Relaxed structures: amorphous Fe56B25P19

A learned potential made each cell by melting and quenching, and DFT then relaxed it at 0 K.

A cell of the glass, with its volume free (25 B, 56 Fe and 19 P atoms), relaxed in r2SCAN:
100
Lattice="10.0578 0 0 0 10.0578 0 0 0 10.0578" pbc="T T T"
Fe 7.079 2.95 0.202
Fe 8.755 8.027 0.178
Fe 2.625 9.668 0.34
Fe 5.228 0.432 0.412
B 5.756 4.66 0.399
Fe 7.632 5.518 0.433
Fe 4.854 8.112 0.644
P 9.203 3.837 0.781
B 2.837 7.687 0.808
Fe 3.853 5.607 0.86
P 0.426 0.351 0.953
Fe 1.82 2.161 1.013
B 5.81 6.313 1.011
Fe 4.647 2.877 1.259
Fe 9.721 6.049 1.482
P 1.815 6.224 1.62
Fe 0.889 8.348 1.709
P 3.515 0.921 1.899
Fe 9.07 1.927 1.936
Fe 7.447 9.768 2.023
B 8.943 8.17 2.237
P 6.75 2.013 2.264
Fe 7.153 7.232 2.346
Fe 6.055 4.683 2.53
P 5.46 9.015 2.731
P 3.744 4.453 2.92
Fe 4.77 6.836 2.91
P 8.276 5.197 2.967
Fe 0.326 4.172 3.107
Fe 9.676 9.87 3.162
Fe 2.311 2.284 3.389
Fe 9.654 7.012 3.841
P 0.03 2.07 3.86
Fe 4.823 2.485 3.866
P 1.477 8.663 3.876
Fe 7.979 3.147 3.997
Fe 3.744 10.04 4.002
Fe 6.424 0.626 4.068
Fe 7.887 8.546 4.374
P 3.325 7.5 4.647
Fe 7.162 6.023 4.702
Fe 2.541 4.119 4.81
P 6.131 3.975 4.873
Fe 4.559 5.56 4.95
Fe 1.275 0.538 5.088
P 0.773 5.491 5.133
Fe 5.399 8.398 5.058
Fe 8.719 0.813 5.22
B 3.32 1.627 5.16
Fe 0.06 3.382 5.876
Fe 0.277 8.247 5.881
B 2.093 2.439 6.033
B 8.6 6.998 6.04
Fe 6.593 2.228 6.106
B 8.015 3.657 6.16
P 6.793 9.952 6.186
Fe 4.204 3.237 6.293
Fe 2.424 6.372 6.323
Fe 4.704 0.613 6.407
B 8.355 5.316 6.441
P 6.354 6.972 6.514
Fe 3.267 8.738 6.576
B 9.925 0.143 6.715
B 2.726 0.803 6.652
Fe 6.305 4.789 6.932
B 1.488 9.622 7.039
P 4.068 5.427 7.334
Fe 0.166 5.854 7.3
Fe 8.39 9.006 7.325
Fe 8.698 1.902 7.387
Fe 1.085 1.546 7.477
Fe 2.218 3.98 7.495
B 1.476 7.785 7.631
B 5.235 2.2 7.656
Fe 5.757 8.559 7.908
B 0.277 3.355 7.987
B 6.826 2.992 8.089
Fe 7.818 6.673 8.146
B 1.972 5.951 8.244
B 9.681 7.63 8.246
Fe 6.687 0.827 8.299
Fe 8.592 4.243 8.324
Fe 3.412 1.739 8.702
Fe 3.365 7.455 8.712
P 4.026 9.637 8.689
Fe 4.762 3.869 8.842
B 8.574 0.392 8.892
B 6.699 4.582 8.935
Fe 5.461 6.255 8.924
Fe 0.296 9.517 8.861
B 1.544 2.706 9.051
B 1.563 0.983 9.345
B 9.368 6.124 9.346
B 5.445 2.054 9.363
Fe 9.703 2.007 9.571
Fe 0.882 4.62 9.612
Fe 1.138 7.137 9.634
P 7.023 9.382 9.835
P 2.923 3.772 10.004
B 6.788 7.409 9.983

A cell of the glass, with its volume free (25 B, 56 Fe and 19 P atoms), relaxed in r2SCAN:
100
Lattice="10.1025 0 0 0 10.1025 0 0 0 10.1025" pbc="T T T"
B 1.95 9.109 0.083
Fe 3.969 9.869 0.106
B 3.418 7.868 0.244
B 8.852 9.755 0.172
Fe 5.938 6.195 0.293
Fe 1.436 6.989 0.27
Fe 8.712 7.586 0.303
Fe 7.519 1.548 0.481
P 9.52 3.141 0.458
B 2.228 4.931 0.489
Fe 9.817 5.329 1.066
Fe 1.984 0.846 1.19
P 5.69 0.477 1.36
Fe 7.514 3.951 1.361
Fe 3.708 6.052 1.423
B 7.815 6.061 1.416
Fe 0.296 8.902 1.478
P 5.281 4.306 1.571
B 7.047 7.644 1.639
Fe 5.085 8.252 1.742
Fe 9.722 1.17 1.778
B 1.671 5.609 1.962
Fe 1.459 3.534 2.087
Fe 7.859 9.574 2.056
B 0.664 6.966 2.232
Fe 2.652 8.253 2.204
Fe 3.826 0.474 2.787
P 7.562 2.016 2.755
B 8.326 5.258 2.864
Fe 6.247 6.11 2.882
Fe 8.742 7.386 2.944
B 1.4 9.825 2.978
P 3.407 2.65 3.209
B 4.222 6.732 3.202
B 9.588 9.569 3.259
B 6.767 8.274 3.393
Fe 4.266 4.581 3.515
Fe 1.549 1.596 3.553
Fe 0.114 5.376 3.614
Fe 6.188 0.315 3.66
Fe 2.386 6.164 3.823
Fe 0.768 8.035 3.955
Fe 4.702 8.474 4.042
Fe 9.157 1.313 4.239
Fe 8.123 3.719 4.163
P 0.278 3.209 4.298
B 0.464 10.028 4.685
B 3.138 1.481 4.82
Fe 5.061 2.231 4.776
P 6.028 4.417 4.776
Fe 2.513 9.65 4.806
B 4.457 0.259 4.949
Fe 7.77 6.049 4.967
Fe 8.401 9.01 4.961
B 3.147 4.869 5.2
Fe 4.781 6.255 5.25
P 7.296 1.183 5.441
P 9.993 6.535 5.527
P 6.444 7.926 5.453
P 2.657 7.603 5.641
Fe 1.266 1.572 5.914
Fe 1.196 4.57 5.884
Fe 0.616 8.525 6.272
Fe 4.486 8.745 6.411
Fe 6.777 3.126 6.455
Fe 9.342 2.597 6.69
Fe 3.622 0.972 6.789
P 4.622 3.018 6.946
B 1.916 9.927 6.883
B 0.197 0.28 7.037
P 8.102 4.723 7.107
Fe 3.251 4.737 7.182
B 9.072 9.152 7.202
Fe 7.03 9.143 7.328
P 1.682 3.085 7.466
P 4.571 6.721 7.452
Fe 8.741 6.98 7.502
Fe 1.298 6.547 7.58
P 7.101 1.258 7.754
Fe 5.701 4.772 8.177
P 5.086 9.898 8.225
Fe 10.082 4.537 8.283
Fe 2.847 8.495 8.288
Fe 9.043 0.668 8.493
P 6.675 7.183 8.474
Fe 1.633 0.897 8.587
Fe 5.331 2.02 8.746
B 9.977 2.435 8.736
Fe 7.863 3.07 8.818
Fe 0.324 8.607 8.839
B 8.355 8.806 8.783
Fe 3.288 6.134 9.123
B 9.964 6.471 9.163
Fe 8.014 5.404 9.39
P 3.321 1.878 9.715
Fe 1.565 3.237 9.675
Fe 4.026 3.998 9.863
B 6.148 3.616 9.954
Fe 6.629 8.955 10.003
B 0.431 0.224 10.07

A cell of the glass, with its volume free (25 B, 56 Fe and 19 P atoms), relaxed in r2SCAN:
100
Lattice="10.2269 0 0 0 10.2269 0 0 0 10.2269" pbc="T T T"
P 3.682 7.314 0.52
Fe 4.033 2.889 0.63
B 5.059 4.733 0.774
P 10.092 1.517 0.859
Fe 1.599 3.155 0.923
Fe 7.203 5.096 1.099
Fe 0.706 9.656 1.129
Fe 6.373 2.672 1.175
P 6.8 9.522 1.16
P 10.185 7.59 1.369
Fe 7.924 7.533 1.536
Fe 2.877 0.736 1.551
Fe 3.009 5.165 1.613
Fe 9.301 3.38 1.702
Fe 0.533 5.416 1.756
Fe 5.188 6.534 1.947
B 4.199 8.595 2.021
Fe 5.16 0.333 2.155
B 4.543 2.204 2.495
B 2.885 2.813 2.557
B 8.747 5.196 2.66
Fe 2.319 7.453 2.656
Fe 5.165 4.236 2.844
B 1.605 3.944 2.906
Fe 0.834 1.78 2.986
Fe 6.078 8.599 3.113
B 6.083 1.995 3.241
Fe 7.543 3.607 3.224
P 1.384 9.612 3.182
Fe 9.809 6.828 3.437
B 3.222 1.319 3.518
B 4.329 7.616 3.549
B 3.885 5.898 3.612
B 9.027 2.264 3.653
B 3.229 4.254 3.686
P 7.813 7.553 3.851
Fe 3.515 9.469 3.863
Fe 10.059 4.148 3.984
B 7.49 1.651 4.181
Fe 1.833 5.625 4.205
Fe 4.496 2.637 4.594
Fe 5.854 6.487 4.599
Fe 5.698 0.467 4.728
Fe 2.082 2.863 4.837
Fe 8.237 5.559 4.837
B 0.039 2.234 4.862
P 6.328 4.207 4.989
Fe 1.175 8.029 5.016
B 5.117 8.538 4.995
Fe 1.083 0.343 5.158
B 3.174 0.948 5.159
Fe 3.499 7.133 5.404
Fe 7.261 9.045 5.47
Fe 8.351 2.948 5.609
Fe 4.079 4.803 5.563
P 0.082 5.962 5.591
P 9.558 9.226 5.752
B 7.338 1.129 5.852
B 10.093 1.628 6.374
Fe 3.722 9.379 6.414
P 4.481 1.317 6.541
P 8.017 7.074 6.552
Fe 0.411 3.671 6.67
Fe 6.157 2.806 6.788
B 1.649 9.41 6.834
Fe 5.76 7.711 6.875
B 2.279 7.871 6.864
Fe 6.768 5.252 6.975
Fe 2.221 1.325 7.108
P 2.698 3.694 7.065
Fe 1.831 5.851 7.117
Fe 6.312 0.236 7.437
Fe 0.168 7.641 7.394
P 4.656 5.664 7.597
Fe 0.004 10.202 7.594
P 8.602 4.116 7.705
Fe 8.448 1.833 7.767
B 0.386 1.881 7.965
P 8.285 9.92 8.326
Fe 4.171 2.457 8.366
Fe 3.545 7.389 8.386
P 4.98 9.02 8.604
Fe 9.956 5.696 8.863
P 6.453 2.061 9.019
B 7.515 5.196 9.032
Fe 5.708 4.212 9.15
P 0.965 9.086 9.186
B 2.439 2.724 9.322
Fe 0.246 3.382 9.277
Fe 3.218 4.773 9.347
Fe 6.975 8.781 9.447
Fe 1.301 1.062 9.54
Fe 5.732 6.534 9.633
P 8.117 6.97 9.614
B 3.253 1.21 9.708
Fe 8.151 3.325 9.833
Fe 5.176 0.524 10.003
Fe 1.557 6.987 9.995
Fe 3.033 9.354 9.964
B 1.325 4.972 10.178

A cell of the glass, with its volume free (25 B, 56 Fe and 19 P atoms), relaxed in r2SCAN:
100
Lattice="10.1015 0 0 0 10.1015 0 0 0 10.1015" pbc="T T T"
B 3.499 5.941 0.24
P 1.88 8.904 0.15
P 8.073 9.578 0.305
B 9.12 6.197 0.53
P 5.066 8.127 0.642
B 0.988 2.035 0.676
Fe 1.516 6.093 0.685
Fe 5.436 6.009 0.802
B 5.58 3.936 0.913
Fe 10.02 4.051 0.869
Fe 10.02 8.104 0.994
Fe 9.175 1.377 1.146
Fe 7.513 7.527 1.182
B 4.955 1.165 1.294
Fe 7.628 4.81 1.321
B 1.726 3.505 1.39
Fe 3.577 9.541 1.421
Fe 2.903 1.915 1.579
Fe 3.496 4.397 1.552
Fe 6.109 9.728 1.599
Fe 6.673 2.399 1.849
Fe 1.098 0.144 1.949
B 4.679 2.731 1.968
P 1.523 7.43 2.522
Fe 3.701 6.741 2.58
Fe 8.204 9.32 2.592
P 6.51 6.282 2.723
Fe 9.472 6.321 2.674
P 9.228 4.062 2.911
Fe 5.385 4.418 2.938
Fe 1.527 4.907 2.873
B 4.665 8.798 2.961
Fe 0.779 2.55 3.09
B 2.533 0.937 3.24
Fe 4.782 0.839 3.392
P 9.358 0.853 3.401
B 6.276 9.111 3.492
Fe 0.112 8.692 3.685
Fe 3.386 2.878 3.819
Fe 2.736 9.013 3.839
B 3.482 4.975 3.994
P 6.414 2.567 4.145
Fe 7.488 4.751 4.065
Fe 7.475 7.594 4.121
Fe 1.626 6.496 4.645
B 3.204 0.911 4.815
Fe 8.723 2.546 4.756
B 1.799 3.887 4.778
Fe 1.078 0.763 4.887
Fe 9.963 4.771 4.922
Fe 5.026 8.184 4.901
P 9.377 7.029 5.012
Fe 5.309 4.223 5.298
Fe 8.678 9.723 5.329
P 6.117 6.283 5.453
B 2.976 7.912 5.516
B 0.595 2.859 5.607
B 3.343 4.06 5.641
Fe 4.917 1.788 5.793
P 6.328 9.771 5.807
Fe 3.777 6.106 5.973
Fe 1.01 8.63 5.992
Fe 2.45 2.239 6.293
Fe 3.45 9.753 6.403
Fe 7.707 5.056 6.483
Fe 1.629 4.633 6.741
B 1.823 6.746 6.669
Fe 7.501 7.864 6.711
Fe 9.596 1.458 6.882
P 9.413 3.724 6.965
P 6.336 3.472 7.133
Fe 9.822 6.352 7.084
B 5.361 8.504 7.168
B 2.935 7.901 7.286
P 9.456 9.224 7.451
P 7.387 1.556 7.62
Fe 4.08 3.88 7.624
B 4.468 7.094 7.737
Fe 5.628 0.281 7.9
P 3.784 1.481 7.943
B 7.631 6.266 8.058
P 1.181 1.843 8.317
Fe 1.11 7.954 8.432
Fe 2.74 6.11 8.451
Fe 3.845 8.88 8.845
Fe 8.765 4.88 8.945
P 0.788 5.013 8.86
B 4.726 5.895 8.883
Fe 6.131 7.46 8.86
Fe 8.712 7.801 9.043
Fe 6.318 4.529 9.075
Fe 0.079 0.122 9.443
Fe 2.266 3.458 9.465
Fe 2.575 0.813 9.675
B 4.306 4.46 9.72
Fe 6.925 1.259 9.805
Fe 4.651 2.454 9.827
B 7.464 6.173 9.801
B 4.934 0.312 9.885
P 8.128 3.067 10.083
